Relaxed structures from a DFT study of As on P's site at the Ga core of the Lomer edge dislocation in GaP (F-43m)

They can include metastable forms and reference structures, such as a clean host or a free molecule. Learned potentials proposed many of the starting structures, and made any amorphous part.

The defect in the dipole's cell (AsGa280P279, charge -2), relaxed in r2SCAN:
560
Lattice="19.1433 -19.3605 -1.9294 19.1434 19.3605 1.9258 0 0 15.4207" pbc="T T T"
Ga 19.15 -17.294 -0.002
P 21.165 -15.916 -0.002
P 17.368 -15.841 -0.001
Ga 19.667 -11.757 -0.001
Ga 23.495 -11.804 -0.002
Ga 15.91 -11.668 -0.001
Ga 12.145 -11.511 0
P 25.491 -10.465 -0.002
P 21.602 -10.376 -0.001
P 10.207 -10.254 0
P 14.076 -10.259 0
P 17.823 -10.33 -0.001
Ga 8.294 -6.413 0
Ga 12.122 -6.413 0
Ga 15.877 -6.305 -0.001
Ga 19.603 -6.213 -0.001
Ga 23.467 -6.201 -0.002
Ga 27.391 -6.146 -0.002
Ga 31.311 -6.147 -0.002
P 10.208 -5.16 0
P 6.458 -5.022 0
P 13.957 -5.021 0
P 17.663 -4.835 -0.001
P 21.48 -4.822 -0.002
P 25.371 -4.773 -0.001
P 33.331 -4.773 -0.003
P 29.352 -4.698 -0.002
Ga 8.998 -1.198 -0.008
Ga 11.42 -1.19 -0.001
Ga 5.32 -0.788 0.002
Ga 15.097 -0.787 -0.001
Ga 1.45 -0.716 -0.004
Ga 18.957 -0.707 -0.001
Ga 22.849 -0.662 -0.001
Ga 35.85 -0.663 -0.003
Ga 26.778 -0.584 -0.002
Ga 31.919 -0.583 -0.002
P 18.776 -18.643 1.926
Ga 17.596 -14.49 1.927
Ga 21.394 -14.55 1.927
P 23.399 -13.19 1.935
P 19.553 -13.12 1.927
P 15.836 -12.99 1.927
Ga 10.207 -8.965 1.927
Ga 14.07 -8.967 1.927
Ga 17.829 -8.99 1.927
Ga 21.608 -8.986 1.927
Ga 25.488 -9.033 1.926
P 8.273 -7.702 1.928
P 12.142 -7.703 1.927
P 15.949 -7.621 1.927
P 19.695 -7.583 1.926
P 23.541 -7.608 1.926
P 27.414 -7.582 1.926
Ga 10.208 -3.881 1.928
Ga 6.575 -3.713 1.928
Ga 13.842 -3.712 1.927
Ga 17.475 -3.476 1.927
Ga 21.302 -3.444 1.926
Ga 25.248 -3.367 1.927
Ga 33.453 -3.368 1.924
Ga 29.35 -3.252 1.926
P 8.452 -2.428 1.927
P 11.965 -2.429 1.928
P 4.914 -2.127 1.928
P 15.501 -2.125 1.927
P 19.294 -2.059 1.926
P 23.16 -2.03 1.927
P 35.541 -2.03 1.924
P 27.169 -1.925 1.926
P 31.531 -1.926 1.926
Ga 7.921 1.799 1.927
Ga 12.566 1.832 1.927
Ga 3.828 1.979 1.929
Ga 16.536 2.017 1.926
Ga 20.397 2.066 1.927
Ga 24.153 2.131 1.926
Ga 34.539 2.129 1.926
Ga 27.695 2.56 1.927
Ga 30.997 2.558 1.924
P 10.228 2.979 1.927
As 5.99 3.326 1.928
P 14.431 3.331 1.927
P 18.378 3.445 1.928
P 22.18 3.522 1.926
P 25.754 3.771 1.926
P 32.939 3.77 1.925
P 29.347 4.111 1.926
Ga 8.27 7.415 1.927
Ga 12.146 7.411 1.927
Ga 16.065 7.553 1.927
Ga 19.891 7.604 1.926
Ga 23.646 7.694 1.927
Ga 27.412 7.85 1.926
P 10.209 8.874 1.928
P 14.068 8.893 1.928
P 17.955 8.984 1.926
P 21.734 9.032 1.927
P 25.481 9.102 1.926
Ga 19.954 13.146 1.927
Ga 23.682 13.055 1.926
Ga 16.09 13.158 1.927
P 18.077 14.536 1.927
P 21.895 14.524 1.926
Ga 19.16 -17.295 3.853
P 21.18 -15.915 3.854
P 17.376 -15.841 3.854
Ga 19.665 -11.756 3.855
Ga 23.488 -11.796 3.859
Ga 15.91 -11.667 3.854
Ga 12.145 -11.511 3.855
P 25.491 -10.464 3.855
P 21.597 -10.37 3.858
P 10.207 -10.254 3.855
P 14.076 -10.259 3.855
P 17.822 -10.329 3.854
Ga 8.294 -6.413 3.856
Ga 12.122 -6.413 3.855
Ga 15.877 -6.305 3.855
Ga 19.603 -6.213 3.854
Ga 23.467 -6.201 3.854
Ga 27.392 -6.145 3.854
Ga 31.311 -6.146 3.853
P 10.208 -5.16 3.855
P 6.458 -5.022 3.855
P 13.958 -5.021 3.855
P 17.663 -4.835 3.854
P 21.48 -4.822 3.854
P 25.371 -4.773 3.854
P 33.331 -4.773 3.852
P 29.352 -4.697 3.853
Ga 8.998 -1.198 3.863
Ga 11.42 -1.19 3.856
Ga 5.32 -0.788 3.854
Ga 15.097 -0.787 3.855
Ga 1.45 -0.716 3.861
Ga 18.957 -0.707 3.854
Ga 22.849 -0.662 3.855
Ga 35.85 -0.663 3.852
Ga 26.777 -0.584 3.853
Ga 31.92 -0.583 3.853
P 7.433 0.507 3.859
P 12.992 0.514 3.855
P 3.503 0.654 3.867
P 16.9 0.671 3.854
P 20.78 0.719 3.855
P 24.652 0.811 3.853
P 34.047 0.809 3.854
P 28.23 1.288 3.855
P 30.464 1.285 3.852
Ga 10.211 4.449 3.859
Ga 14.265 4.714 3.855
Ga 6.156 4.752 3.904
Ga 18.164 4.811 3.855
Ga 21.959 4.872 3.854
Ga 25.656 5.09 3.854
Ga 33.042 5.088 3.853
Ga 29.35 5.354 3.853
P 8.258 5.977 3.864
P 12.168 5.965 3.855
P 16.153 6.157 3.855
P 20.003 6.242 3.854
P 23.719 6.372 3.854
P 27.418 6.569 3.854
P 31.281 6.569 3.853
Ga 10.209 10.321 3.855
Ga 14.071 10.325 3.855
Ga 17.948 10.373 3.854
Ga 21.729 10.371 3.854
Ga 25.488 10.394 3.854
P 23.609 11.739 3.854
P 12.146 11.777 3.855
P 16.016 11.751 3.855
P 19.862 11.776 3.854
Ga 18.254 15.914 3.854
Ga 22.082 15.883 3.854
P 20.262 17.298 3.854
P 18.779 -18.641 5.781
Ga 17.597 -14.49 5.782
Ga 21.395 -14.548 5.782
P 23.405 -13.2 5.782
P 19.553 -13.119 5.782
P 15.837 -12.99 5.782
Ga 10.207 -8.965 5.783
Ga 14.07 -8.967 5.782
Ga 17.828 -8.99 5.782
Ga 21.607 -8.983 5.784
Ga 25.488 -9.032 5.781
P 8.272 -7.703 5.783
P 12.142 -7.703 5.782
P 15.948 -7.621 5.782
P 19.693 -7.581 5.783
P 23.54 -7.607 5.782
P 27.414 -7.581 5.781
Ga 10.211 -3.884 5.785
Ga 6.573 -3.715 5.784
Ga 13.842 -3.713 5.783
Ga 17.475 -3.476 5.782
Ga 21.302 -3.444 5.781
Ga 25.248 -3.367 5.782
Ga 33.453 -3.367 5.78
Ga 29.35 -3.252 5.781
P 8.453 -2.435 5.788
P 11.965 -2.429 5.784
P 4.915 -2.127 5.783
P 15.501 -2.125 5.782
P 19.294 -2.059 5.782
P 23.16 -2.029 5.782
P 35.541 -2.03 5.78
P 27.169 -1.925 5.781
P 31.532 -1.925 5.781
Ga 7.859 1.833 5.782
Ga 12.56 1.832 5.782
Ga 3.879 2.018 5.785
Ga 16.534 2.017 5.781
Ga 20.397 2.066 5.782
Ga 24.153 2.131 5.781
Ga 34.544 2.13 5.781
Ga 27.696 2.56 5.783
Ga 31 2.558 5.779
P 10.208 2.981 5.784
P 5.99 3.332 5.798
P 14.426 3.331 5.782
P 18.377 3.445 5.783
P 22.18 3.522 5.781
P 25.755 3.771 5.782
P 32.942 3.769 5.78
P 29.349 4.11 5.781
Ga 8.276 7.42 5.788
Ga 12.147 7.412 5.783
Ga 16.065 7.553 5.783
Ga 19.891 7.604 5.781
Ga 23.646 7.694 5.782
Ga 27.412 7.85 5.781
P 10.212 8.878 5.786
P 14.068 8.893 5.783
P 17.955 8.984 5.782
P 21.734 9.032 5.782
P 25.481 9.102 5.781
Ga 19.954 13.146 5.782
Ga 23.682 13.055 5.781
Ga 16.09 13.158 5.782
P 18.077 14.537 5.782
P 21.895 14.524 5.782
Ga 19.161 -17.294 7.709
P 21.182 -15.915 7.708
P 17.376 -15.841 7.71
Ga 19.666 -11.756 7.71
Ga 23.493 -11.804 7.708
Ga 15.911 -11.668 7.709
Ga 12.145 -11.511 7.71
P 25.491 -10.465 7.708
P 21.601 -10.375 7.71
P 10.207 -10.255 7.71
P 14.077 -10.26 7.709
P 17.822 -10.33 7.709
Ga 8.294 -6.413 7.711
Ga 12.123 -6.414 7.711
Ga 15.877 -6.305 7.71
Ga 19.601 -6.211 7.709
Ga 23.467 -6.2 7.709
Ga 27.392 -6.144 7.709
Ga 31.312 -6.145 7.708
P 10.209 -5.162 7.712
P 6.457 -5.023 7.712
P 13.957 -5.022 7.711
P 17.662 -4.834 7.71
P 21.479 -4.822 7.709
P 25.371 -4.772 7.71
P 33.332 -4.772 7.707
P 29.352 -4.697 7.708
Ga 8.996 -1.188 7.711
Ga 11.419 -1.188 7.71
Ga 5.319 -0.787 7.711
Ga 15.096 -0.786 7.71
Ga 1.457 -0.708 7.712
Ga 18.957 -0.707 7.709
Ga 22.849 -0.662 7.71
Ga 35.852 -0.662 7.707
Ga 26.778 -0.584 7.709
Ga 31.921 -0.583 7.709
P 7.424 0.514 7.71
P 12.991 0.515 7.71
P 3.515 0.669 7.712
P 16.899 0.671 7.709
P 20.779 0.719 7.71
P 24.652 0.811 7.709
P 34.049 0.81 7.708
P 28.23 1.288 7.71
P 30.465 1.285 7.707
Ga 10.207 4.45 7.711
Ga 6.151 4.716 7.719
Ga 14.264 4.715 7.71
Ga 18.163 4.811 7.71
Ga 21.959 4.872 7.709
Ga 25.656 5.09 7.709
Ga 33.043 5.088 7.708
Ga 29.35 5.354 7.708
P 8.249 5.967 7.712
P 12.167 5.965 7.71
P 16.153 6.157 7.71
P 20.003 6.242 7.709
P 23.719 6.372 7.709
P 27.419 6.569 7.709
P 31.281 6.569 7.708
Ga 10.21 10.323 7.712
Ga 14.071 10.325 7.711
Ga 17.948 10.373 7.709
Ga 21.729 10.371 7.709
Ga 25.488 10.394 7.709
P 23.609 11.739 7.709
P 12.147 11.779 7.711
P 16.017 11.752 7.71
P 19.862 11.776 7.71
Ga 18.253 15.913 7.711
Ga 22.084 15.883 7.71
P 20.261 17.296 7.714
P 18.779 -18.641 9.636
Ga 17.597 -14.49 9.637
Ga 21.395 -14.548 9.636
P 23.405 -13.201 9.635
P 19.553 -13.119 9.637
P 15.837 -12.99 9.637
Ga 10.207 -8.966 9.638
Ga 14.071 -8.968 9.637
Ga 17.829 -8.99 9.637
Ga 21.607 -8.983 9.635
Ga 25.488 -9.032 9.635
P 8.272 -7.704 9.638
P 12.143 -7.705 9.638
P 15.949 -7.622 9.637
P 19.693 -7.581 9.636
P 23.54 -7.607 9.636
P 27.414 -7.581 9.635
Ga 10.208 -3.88 9.638
Ga 6.574 -3.712 9.638
Ga 13.841 -3.712 9.638
Ga 17.474 -3.476 9.637
Ga 21.302 -3.444 9.637
Ga 25.248 -3.367 9.637
Ga 33.454 -3.367 9.635
Ga 29.35 -3.252 9.636
P 8.451 -2.428 9.638
P 11.964 -2.427 9.638
P 4.914 -2.126 9.638
P 15.5 -2.125 9.637
P 19.293 -2.059 9.637
P 23.16 -2.029 9.638
P 35.542 -2.029 9.635
P 27.169 -1.925 9.636
P 31.532 -1.925 9.636
Ga 7.857 1.831 9.638
Ga 12.558 1.833 9.638
Ga 3.881 2.017 9.639
Ga 16.533 2.018 9.637
Ga 20.397 2.066 9.638
Ga 24.154 2.131 9.636
Ga 34.545 2.13 9.636
Ga 27.697 2.56 9.638
Ga 31 2.558 9.634
P 10.207 2.981 9.638
P 5.989 3.33 9.638
P 14.426 3.331 9.637
P 18.376 3.445 9.638
P 22.18 3.522 9.637
P 25.755 3.771 9.637
P 32.942 3.769 9.635
P 29.349 4.11 9.636
Ga 8.271 7.414 9.638
Ga 12.146 7.412 9.638
Ga 16.064 7.553 9.638
Ga 19.89 7.604 9.637
Ga 23.646 7.694 9.637
Ga 27.412 7.849 9.636
P 10.209 8.874 9.638
P 14.067 8.893 9.638
P 17.955 8.983 9.637
P 21.734 9.031 9.637
P 25.481 9.101 9.636
Ga 19.955 13.146 9.637
Ga 23.681 13.054 9.637
Ga 16.09 13.158 9.638
P 18.077 14.536 9.639
P 21.895 14.524 9.637
Ga 19.16 -17.295 11.564
P 21.18 -15.916 11.563
P 17.376 -15.841 11.565
Ga 19.666 -11.756 11.565
Ga 23.488 -11.796 11.558
Ga 15.91 -11.668 11.565
Ga 12.145 -11.511 11.565
P 25.491 -10.464 11.561
P 21.597 -10.371 11.561
P 10.207 -10.255 11.566
P 14.076 -10.26 11.565
P 17.822 -10.33 11.565
Ga 8.294 -6.414 11.565
Ga 12.123 -6.415 11.564
Ga 15.877 -6.305 11.565
Ga 19.603 -6.213 11.565
Ga 23.467 -6.201 11.564
Ga 27.392 -6.145 11.564
Ga 31.311 -6.146 11.563
P 10.209 -5.162 11.563
P 6.457 -5.023 11.565
P 13.958 -5.022 11.565
P 17.663 -4.835 11.565
P 21.48 -4.822 11.564
P 25.371 -4.773 11.565
P 33.331 -4.773 11.562
P 29.352 -4.698 11.564
Ga 8.996 -1.188 11.565
Ga 11.419 -1.188 11.566
Ga 5.319 -0.787 11.566
Ga 15.096 -0.786 11.565
Ga 1.457 -0.708 11.566
Ga 18.957 -0.707 11.564
Ga 22.849 -0.662 11.565
Ga 35.852 -0.662 11.562
Ga 26.778 -0.584 11.564
Ga 31.921 -0.583 11.564
P 7.424 0.514 11.566
P 12.991 0.515 11.565
P 3.515 0.669 11.566
P 16.899 0.671 11.564
P 20.779 0.72 11.565
P 24.652 0.811 11.564
P 34.049 0.81 11.563
P 28.23 1.288 11.565
P 30.465 1.285 11.562
Ga 10.207 4.45 11.565
Ga 6.151 4.716 11.558
Ga 14.264 4.715 11.565
Ga 18.163 4.811 11.565
Ga 21.959 4.872 11.564
Ga 25.656 5.09 11.564
Ga 33.043 5.088 11.563
Ga 29.35 5.354 11.564
P 8.249 5.967 11.564
P 12.167 5.965 11.565
P 16.153 6.157 11.566
P 20.003 6.242 11.564
P 23.719 6.372 11.565
P 27.419 6.569 11.564
P 31.281 6.569 11.563
Ga 10.21 10.323 11.564
Ga 14.071 10.325 11.566
Ga 17.948 10.373 11.564
Ga 21.728 10.37 11.564
Ga 25.488 10.393 11.564
P 23.609 11.738 11.564
P 12.147 11.779 11.565
P 16.016 11.751 11.565
P 19.862 11.776 11.565
Ga 18.256 15.915 11.565
Ga 22.084 15.883 11.565
P 20.265 17.3 11.565
P 18.776 -18.643 13.491
Ga 17.596 -14.49 13.493
Ga 21.394 -14.55 13.49
P 23.398 -13.189 13.482
P 19.553 -13.12 13.492
P 15.836 -12.99 13.492
Ga 10.207 -8.965 13.493
Ga 14.07 -8.967 13.493
Ga 17.829 -8.99 13.492
Ga 21.609 -8.986 13.492
Ga 25.488 -9.033 13.49
P 8.273 -7.703 13.493
P 12.142 -7.703 13.493
P 15.949 -7.621 13.493
P 19.695 -7.583 13.492
P 23.541 -7.608 13.491
P 27.414 -7.582 13.491
Ga 10.211 -3.884 13.491
Ga 6.573 -3.715 13.492
Ga 13.843 -3.713 13.492
Ga 17.475 -3.476 13.492
Ga 21.302 -3.444 13.492
Ga 25.248 -3.367 13.492
Ga 33.453 -3.367 13.49
Ga 29.35 -3.252 13.491
P 8.453 -2.435 13.487
P 11.965 -2.429 13.492
P 4.915 -2.127 13.494
P 15.501 -2.126 13.492
P 19.294 -2.059 13.492
P 23.16 -2.03 13.493
P 35.541 -2.03 13.489
P 27.169 -1.925 13.491
P 31.532 -1.926 13.491
Ga 7.859 1.833 13.494
Ga 12.56 1.832 13.493
Ga 3.879 2.018 13.493
Ga 16.534 2.017 13.492
Ga 20.397 2.066 13.493
Ga 24.153 2.131 13.491
Ga 34.544 2.13 13.491
Ga 27.696 2.56 13.493
Ga 31 2.558 13.49
P 10.208 2.981 13.491
P 5.99 3.332 13.48
P 14.426 3.331 13.492
P 18.377 3.445 13.493
P 22.18 3.522 13.492
P 25.755 3.771 13.492
P 32.942 3.769 13.491
P 29.349 4.11 13.491
Ga 8.276 7.42 13.487
Ga 12.147 7.412 13.492
Ga 16.065 7.553 13.493
Ga 19.891 7.604 13.492
Ga 23.646 7.694 13.492
Ga 27.412 7.849 13.491
P 10.212 8.878 13.49
P 14.068 8.893 13.493
P 17.955 8.984 13.492
P 21.734 9.031 13.492
P 25.481 9.101 13.492
Ga 19.955 13.146 13.492
Ga 23.681 13.054 13.491
Ga 16.09 13.158 13.492
P 18.077 14.536 13.492
P 21.895 14.524 13.492
P 7.433 0.506 15.417
P 12.992 0.513 15.42
P 3.503 0.655 15.411
P 16.9 0.671 15.419
P 20.78 0.719 15.42
P 24.652 0.811 15.419
P 34.046 0.809 15.418
P 28.229 1.288 15.42
P 30.464 1.285 15.417
Ga 10.21 4.448 15.417
Ga 14.265 4.715 15.42
Ga 6.156 4.753 15.372
Ga 18.164 4.811 15.421
Ga 21.959 4.872 15.419
Ga 25.656 5.09 15.419
Ga 33.042 5.088 15.418
Ga 29.35 5.354 15.419
P 8.258 5.977 15.412
P 12.168 5.965 15.42
P 16.153 6.157 15.421
P 20.003 6.242 15.419
P 23.719 6.372 15.42
P 27.418 6.569 15.419
P 31.281 6.569 15.419
Ga 10.209 10.321 15.42
Ga 14.071 10.325 15.421
Ga 17.948 10.373 15.42
Ga 21.729 10.37 15.42
Ga 25.488 10.394 15.419
P 23.609 11.739 15.419
P 12.146 11.777 15.421
P 16.016 11.751 15.42
P 19.862 11.776 15.42
Ga 18.253 15.913 15.419
Ga 22.084 15.883 15.419
P 20.261 17.296 15.416
